Relaxed structures from a DFT study of interstitial C near the interface of SiO2 on 4H-SiC(1-100)

They can include metastable forms and reference structures, such as a clean host or a free molecule. Learned potentials proposed many of the starting structures, and made any amorphous part.

A periodic cell (C161H8O138Si224, charge -1, net moment 1 μB), relaxed in HSE06:
531
Lattice="12.3112 10.0772 0 -12.3112 10.0772 0 -0.1149 0.7693 25.09" pbc="T T T"
Si -4.682 5.176 0.205
Si 4.531 5.28 0.186
C -4.541 7.08 0.219
C 7.769 7.073 0.211
C -7.692 7.195 0.157
C 4.609 7.193 0.179
H -9.26 10.034 0.183
H 3.047 10.023 0.188
Si -4.683 15.245 0.196
Si 4.536 15.357 0.174
C 1.5 17.264 0.25
Si 1.485 5.296 0.334
C 1.497 7.186 0.265
Si 1.487 15.374 0.325
Si -1.555 5.151 0.368
C -1.565 7.043 0.383
Si -1.557 15.222 0.368
C -1.562 17.113 0.381
Si 3.035 2.788 1.129
C -3.151 4.544 1.139
Si -9.241 7.765 1.135
Si -6.138 7.774 1.067
Si 6.173 7.769 1.071
Si 6.107 12.769 1.148
Si 3.037 12.863 1.122
C -3.155 14.619 1.139
C -6.232 14.655 1.06
C 6.081 14.655 1.059
Si -3.117 2.698 1.24
Si -0.007 2.651 1.175
C -0.004 4.538 1.19
C 3.042 4.679 1.196
Si -3.09 7.761 1.219
Si -0.025 7.762 1.202
Si 3.064 7.761 1.154
Si 9.221 7.756 1.213
C -9.255 9.633 1.206
C -0.069 9.64 1.211
C 3.054 9.629 1.212
C -6.134 9.657 1.175
C -3.111 9.656 1.199
C 6.178 9.654 1.175
C 9.202 9.653 1.196
Si -0.008 12.727 1.171
Si -6.207 12.77 1.153
Si -3.12 12.775 1.243
C -0.002 14.613 1.181
C 3.047 14.756 1.183
Si -0.022 17.838 1.193
C -0.066 19.718 1.208
C 1.54 2.089 2.039
Si -7.708 10.283 2.035
Si 4.603 10.28 2.034
C -7.754 12.181 2.013
C 1.542 12.164 2.03
C 4.56 12.179 2.006
C -1.559 2.082 2.082
Si -10.799 10.274 2.05
Si -4.639 10.269 2.106
Si -1.58 10.266 2.111
Si 1.51 10.272 2.053
Si 7.675 10.267 2.103
Si 10.733 10.264 2.108
C -4.672 12.164 2.08
C -1.56 12.159 2.079
C 7.643 12.163 2.076
Si -6.19 5.217 2.88
Si -3.121 5.213 2.926
Si 6.119 5.217 2.885
C -6.15 7.117 2.859
C 3.065 7.137 2.935
C 6.159 7.116 2.864
Si -3.124 15.288 2.925
Si 3.062 15.329 2.945
C -0.013 17.179 2.947
C 3.072 17.216 2.916
Si -0.018 5.201 2.962
Si 3.057 5.251 2.962
C -3.094 7.108 2.962
C -0.017 7.101 2.956
Si -0.016 15.278 2.953
C -3.094 17.185 2.958
Si -1.558 2.704 3.843
Si 1.527 2.708 3.825
C -4.657 4.594 3.804
C -1.574 4.591 3.822
C 4.596 4.601 3.814
Si -4.638 7.736 3.821
Si -1.554 7.732 3.848
Si 1.524 7.746 3.836
Si 7.673 7.734 3.822
Si -7.693 7.754 3.786
Si 4.616 7.751 3.796
C -10.795 9.637 3.823
C -7.703 9.642 3.811
C 1.512 9.633 3.827
C 4.608 9.64 3.811
Si -7.73 12.788 3.808
Si -4.652 12.784 3.84
Si -1.56 12.78 3.84
Si 1.528 12.783 3.813
Si 4.583 12.786 3.799
Si 7.663 12.783 3.835
C -4.66 14.671 3.808
C -1.574 14.668 3.814
C 1.531 14.672 3.829
C 4.599 14.677 3.804
Si -1.552 17.808 3.842
Si 1.532 17.826 3.819
C 1.523 4.596 3.851
C -4.634 9.624 3.857
C -1.566 9.62 3.862
C 7.679 9.623 3.853
C 10.749 9.621 3.859
Si -0.016 0.186 4.722
C -0.017 2.083 4.711
Si -9.249 10.263 4.706
Si -6.177 10.266 4.719
Si -3.099 10.26 4.743
Si -0.019 10.26 4.725
Si 3.06 10.26 4.703
Si 6.136 10.262 4.715
Si 9.215 10.257 4.738
C -9.255 12.159 4.708
C -6.191 12.159 4.699
C -3.103 12.156 4.718
C -0.014 12.155 4.698
C 3.057 12.156 4.695
C 6.123 12.156 4.691
C 9.211 12.155 4.718
Si -4.641 5.226 5.588
Si -1.565 5.224 5.601
Si 1.519 5.225 5.626
Si 4.602 5.226 5.596
C -7.694 7.123 5.567
C -4.633 7.117 5.592
C -1.556 7.114 5.615
C 1.522 7.118 5.613
C 4.61 7.122 5.58
C 7.676 7.116 5.593
Si -4.643 15.3 5.595
Si -1.561 15.299 5.595
Si 1.529 15.303 5.598
Si 4.605 15.304 5.581
C -1.552 17.192 5.607
C 1.539 17.198 5.589
Si -3.092 2.704 6.492
Si -0.021 2.706 6.486
C -3.099 4.593 6.48
C -0.033 4.594 6.497
C 3.065 4.595 6.504
Si -9.231 7.742 6.475
Si -6.165 7.747 6.477
Si -3.096 7.744 6.494
Si -0.021 7.74 6.505
Si 3.069 7.739 6.488
Si 6.146 7.74 6.485
C -9.248 9.632 6.481
C -6.17 9.633 6.487
C -3.091 9.63 6.506
C -0.019 9.626 6.494
C 3.059 9.628 6.478
C 6.143 9.629 6.482
C 9.225 9.628 6.5
Si -9.253 12.782 6.484
Si -6.175 12.784 6.473
Si -3.092 12.782 6.494
Si -0.02 12.782 6.469
Si 3.057 12.781 6.466
Si 6.137 12.779 6.459
C -6.182 14.671 6.475
C -3.097 14.67 6.477
C -0.012 14.669 6.457
C 3.073 14.672 6.483
C 6.134 14.667 6.463
Si -3.095 17.814 6.492
Si -0.003 17.819 6.476
C -0.013 19.709 6.488
C -7.71 12.157 7.345
C 1.512 12.153 7.342
C 4.602 12.152 7.321
C -1.549 2.087 7.389
C 1.51 2.079 7.36
Si -10.789 10.262 7.374
Si -7.709 10.263 7.366
Si -4.63 10.269 7.38
Si -1.549 10.265 7.392
Si 1.518 10.26 7.371
Si 4.601 10.256 7.355
Si 7.684 10.256 7.372
Si 10.765 10.267 7.384
C -4.639 12.161 7.359
C -1.542 12.158 7.371
C 7.675 12.152 7.35
C -6.152 7.115 8.242
Si -0.014 15.298 8.234
Si 6.137 15.3 8.232
C 0.01 17.194 8.232
Si -3.096 5.226 8.26
Si -0.042 5.221 8.28
Si 3.069 5.22 8.295
C -3.095 7.118 8.264
C -0.032 7.112 8.283
C 3.068 7.114 8.271
C 6.154 7.113 8.253
Si -6.167 15.296 8.257
Si -3.083 15.293 8.269
Si 3.077 15.299 8.271
C -3.089 17.193 8.261
C 3.093 17.195 8.255
Si 1.502 2.693 9.133
C -4.643 4.589 9.095
C 1.494 4.583 9.145
Si -7.67 7.735 9.145
Si 1.516 7.739 9.149
Si 4.628 7.725 9.146
C -10.791 9.628 9.15
C -7.698 9.621 9.133
C -4.624 9.635 9.147
C 1.512 9.625 9.146
C 4.607 9.61 9.118
C 7.693 9.621 9.14
C 10.776 9.634 9.149
Si -7.697 12.786 9.106
Si -4.622 12.8 9.137
Si 1.501 12.774 9.11
Si 4.608 12.778 9.075
Si 7.676 12.776 9.12
C -4.646 14.684 9.119
C -1.518 14.678 9.126
C 1.517 14.663 9.12
Si -1.53 17.816 9.114
Si 1.542 17.817 9.128
Si -1.548 2.704 9.182
C -1.58 4.597 9.2
C 4.621 4.595 9.188
Si -1.575 7.747 9.176
Si 7.686 7.73 9.17
Si -4.627 7.752 9.152
C -1.542 9.631 9.165
Si -1.542 12.795 9.157
C 4.628 14.668 9.162
C -9.246 12.124 9.929
C 3.067 12.118 9.894
Si -9.238 10.227 10.019
Si 3.07 10.223 10
Si -6.165 10.284 10.009
Si -3.08 10.287 10.035
Si 6.143 10.254 9.987
Si 9.234 10.251 10.033
C -3.085 12.146 9.989
C 6.123 12.138 9.951
C 9.208 12.138 10.013
C -6.181 12.169 9.994
C -0.002 2.09 10.102
Si -0.013 10.271 10.072
C 0.004 12.17 10.082
Si -0.012 20.339 10.072
Si -4.656 5.23 10.844
Si 1.477 5.231 10.91
C -7.622 7.114 10.931
C -4.623 7.133 10.934
C 1.508 7.122 10.923
C 4.658 7.112 10.929
Si -4.564 15.281 10.932
Si -1.584 15.294 10.947
Si 1.5 15.306 10.889
C -1.511 17.206 10.854
C 1.56 17.198 10.894
Si -1.6 5.247 11.002
Si 4.668 5.223 11.01
C -1.606 7.144 10.976
C 7.691 7.127 10.975
Si 4.667 15.292 10.977
Si -9.266 12.777 11.631
Si 3.046 12.772 11.59
C 3.022 4.589 11.741
Si 6.085 12.731 11.708
C -3.074 14.644 11.664
C 3.051 14.658 11.72
Si -3.017 17.827 11.732
Si 0.002 17.817 11.75
C -3.19 4.546 11.777
Si 3.098 7.691 11.767
Si -6.119 7.825 11.831
Si -0.043 7.76 11.796
Si 6.151 7.799 11.847
C -9.223 9.565 11.806
C 3.08 9.563 11.782
C 9.243 9.638 11.822
C -6.152 9.705 11.775
C -3.08 9.702 11.824
C 6.145 9.668 11.752
Si 9.216 12.741 11.784
Si -6.209 12.795 11.763
Si -3.058 12.862 11.751
Si 3.128 17.767 11.768
Si -0.007 2.737 11.921
C -0.061 4.636 11.909
Si -3.132 7.831 11.864
C -0.013 9.621 11.868
Si -0.001 12.833 11.895
C 6.223 14.608 11.854
C -6.074 14.666 11.924
C -0.018 14.721 11.88
C -0.014 19.684 11.861
Si 4.597 10.276 12.634
C 1.625 12.122 12.625
C -7.786 12.192 12.627
C 4.523 12.162 12.574
C 7.618 12.153 12.633
C -4.637 12.259 12.626
C 1.618 2.025 12.664
C -1.57 2.062 12.696
Si -10.75 10.196 12.684
Si 1.573 10.22 12.672
Si -7.706 10.298 12.662
Si 7.673 10.264 12.656
Si -4.626 10.385 12.675
C -1.555 12.172 12.677
Si -1.543 10.313 12.761
Si 10.763 10.264 12.771
O -3.606 4.924 13.133
O 3.205 6.925 13.224
O 3.28 16.987 13.221
O -0.137 7.095 13.294
O 0.015 17.174 13.253
O -2.717 17.268 13.258
Si 2.898 5.338 13.439
Si 2.979 15.396 13.426
O -5.918 7.518 13.459
O -3.338 7.571 13.495
O 6.108 7.557 13.509
Si 7.169 14.499 13.517
Si 0.005 5.499 13.593
Si 0.077 15.577 13.568
H -1.642 2.439 13.724
H -1.635 12.573 13.695
Si -5.214 14.62 13.682
O -4.705 13.05 13.835
O 2.125 12.591 13.911
O 7.333 12.884 13.866
O 2.105 2.443 13.973
H 4.631 9.847 14.046
H -7.677 9.835 14.066
Si 3.759 12.847 14.101
O -3.986 15.618 14.13
C -3.709 16.927 14.103
O 1.473 5.249 14.18
O 7.648 9.609 14.152
O -10.668 9.66 14.215
O -4.677 9.747 14.181
O 1.733 9.711 14.207
Si -8.581 12.859 14.163
O 1.554 15.285 14.16
Si -4.644 8.121 14.32
O -1.498 9.844 14.336
O 4.001 14.47 14.301
O 3.819 4.399 14.358
O 10.756 9.851 14.359
Si 7.316 8.062 14.536
O -1.003 5.059 14.779
O -0.92 15.217 14.795
O -5.641 5.091 14.87
O -6.189 14.792 14.943
O -8.062 12.226 15.536
O 4.167 12.16 15.48
Si 1.742 9.014 15.659
Si 1.607 19.035 15.663
O 2.754 7.742 15.776
O 2.622 17.763 15.777
O -4.656 7.841 15.915
Si -1.141 9.453 15.864
Si -1.303 19.482 15.896
O 0.213 8.558 15.952
O 0.068 18.6 15.972
O 7.16 8.061 16.149
Si -1.081 4.643 16.338
O -1.393 3.056 16.431
Si -1 14.82 16.357
Si 6.048 15.258 16.355
O 4.982 16.485 16.356
O 9.695 8.696 16.509
O -1.327 13.237 16.458
Si -6.364 15.136 16.485
O 4.981 6.364 16.573
O -2.363 8.725 16.599
O -10.176 10.057 16.747
O 2.253 10.117 16.745
O -0.815 10.753 16.745
Si -8.43 7.491 16.796
Si 3.924 7.523 16.888
O 11.312 10.65 16.873
Si 4.161 12.927 16.904
O 5.45 13.872 16.934
O -2.314 5.403 17.033
O -7.821 9.004 17.039
Si -8.204 12.902 17
O 2.821 3.802 17.067
O 0.325 4.887 17.142
O 4.568 9.021 17.134
O 2.927 13.952 17.096
O 0.425 15.051 17.139
O -4.896 15.326 17.075
O -2.202 15.591 17.105
Si -3.809 8.378 17.224
O -5.02 5.366 17.329
Si 8.286 8.425 17.282
O -6.962 13.87 17.309
Si -0.645 12.157 17.444
Si -0.742 2.01 17.48
O 0.814 2.381 17.709
Si -8.86 10.103 17.697
Si 3.548 10.169 17.727
O 0.901 12.545 17.703
Si 1.415 3.884 17.827
Si 1.502 14.042 17.831
O 4.146 11.665 17.923
Si -3.591 15.633 17.937
Si -3.595 5.555 18.007
O -4.55 9.655 17.954
O -8.293 11.596 17.952
O 7.691 9.73 18.073
O 3.247 17.115 18.222
O 3.175 7.145 18.279
O -3.627 7.169 18.325
O -3.792 17.229 18.302
O -1.304 12.221 18.909
O -1.367 2.192 18.954
O -3.544 14.47 19.09
O -3.499 4.396 19.159
O -9.221 9.53 19.168
O 3.14 9.649 19.21
O 1.729 4.306 19.356
O 1.776 14.443 19.372
Si -9.004 7.969 19.547
Si -4.326 10.225 19.488
Si 3.3 8.078 19.596
O -2.76 9.804 19.643
Si 7.979 10.255 19.595
O 9.549 9.82 19.676
O -4.459 11.884 19.767
O 7.846 11.907 19.865
O -7.517 7.783 20.138
O 4.791 7.845 20.167
Si -3.807 13.364 20.276
Si 8.518 13.376 20.348
O -0.634 8.205 20.391
O -0.616 18.281 20.37
Si -1.081 2.209 20.549
O 2.068 7.685 20.535
O -5.34 9.344 20.453
Si -1.069 12.276 20.507
O 2.075 17.633 20.48
O 6.992 9.357 20.57
Si -1.674 9.411 20.767
Si -1.652 19.485 20.771
Si 1.174 4.362 20.871
Si 1.176 14.439 20.871
O 0.151 3.123 21.039
O -2.441 12.938 21.04
O 0.167 13.184 20.997
O -2.441 2.859 21.128
O 0.39 5.777 21.05
Si 0.594 7.384 21.103
Si -6.229 8.094 21.056
Si 6.08 8.093 21.104
O -0.833 10.769 21.057
O 11.5 10.769 21.056
O 0.347 15.828 21.075
Si 0.595 17.431 21.084
O -5.39 6.716 21.248
O 6.9 6.697 21.252
O -4.563 14.287 21.417
O 7.742 14.303 21.461
O 2.409 4.171 21.943
O 2.405 14.24 21.945
O -2.658 9.004 21.973
O 9.687 8.989 21.98
Si -4.536 5.69 22.18
Si -4.537 15.742 22.162
O -3.096 16.52 22.345
O -3.09 6.454 22.366
O -6.844 8.373 22.515
O 0.603 7.9 22.621
O 5.462 8.323 22.569
O 0.628 17.989 22.586
Si -2.951 7.913 23.091
O -9.376 8.989 23.138
Si -2.943 17.971 23.086
O 2.928 8.983 23.154
Si 2.732 4.522 23.495
Si 2.735 14.596 23.491
Si -7.837 8.945 23.625
O -5.014 5.503 23.728
Si 1.401 8.798 23.678
Si 4.463 8.935 23.651
O -11.547 10.309 23.701
O 0.762 10.308 23.707
O -5.001 15.555 23.718
Si 1.408 18.879 23.662
O 4.083 5.43 23.763
O -7.338 10.504 23.759
O 4.974 10.493 23.759
O 4.089 15.502 23.753
O 1.453 5.432 23.923
O -4.322 8.249 23.935
O 7.999 8.242 23.929
O -4.659 10.982 23.883
O -1.817 10.954 23.917
O 7.654 10.979 23.881
O 10.498 10.951 23.916
O 1.457 15.51 23.915
H -1.615 5.51 24.046
H -1.626 15.582 24.045
O -1.678 8.131 24.072
O -1.668 18.184 24.066
Si -0.325 1.042 24.586
O 2.856 3.276 24.569
Si -0.329 11.119 24.587
Si -6.133 11.2 24.576
Si 6.18 11.194 24.574
Si -3.239 11.289 24.627
Si 9.075 11.286 24.624
O 2.859 13.349 24.564
O -0.088 2.658 24.785
O -0.09 12.734 24.782
O -6.346 12.806 24.765
O 5.968 12.801 24.76
O -3.23 12.908 24.832
O 9.086 12.906 24.831
